Relaxed structures: MoSeS on WS2

In the stack, the two sheets are strained by up to about 3% to share a cell.

The stack (Mo7S21Se7W7), relaxed in r2SCAN+rVV10:
42
Lattice="8.4844 0 0 4.2422 7.3477 0 0 0 23.7526" pbc="T T F"
S 3.636 0.7 7.012
S 9.09 1.749 7.012
S 6.06 2.799 7.012
S 3.03 3.849 7.012
S 8.484 4.898 7.009
S 5.454 5.948 7.012
S 10.909 6.998 7.012
W 0 0 8.564
W 5.454 1.05 8.563
W 2.425 2.1 8.563
W 7.878 3.148 8.562
W 4.849 4.199 8.563
W 10.303 5.249 8.563
W 7.271 6.299 8.563
S 3.636 0.701 10.118
S 9.094 1.749 10.114
S 6.06 2.796 10.117
S 3.032 3.851 10.114
S 8.483 4.897 10.11
S 5.453 5.947 10.118
S 10.907 7 10.117
S 5.159 0.871 13.522
S 8.184 1.92 13.527
S 2.734 2.965 13.526
S 5.763 4.02 13.524
S 8.796 5.069 13.531
S 11.826 6.116 13.525
S 6.371 7.169 13.523
Mo 0.31 0.17 15.058
Mo 3.341 1.219 15.059
Mo 6.37 2.27 15.059
Mo 9.4 3.319 15.059
Mo 3.946 4.368 15.059
Mo 6.976 5.419 15.059
Mo 10.007 6.469 15.059
Se 5.158 0.87 16.764
Se 8.188 1.92 16.764
Se 2.734 2.969 16.764
Se 5.764 4.019 16.764
Se 8.794 5.068 16.764
Se 11.824 6.118 16.764
Se 6.37 7.168 16.764
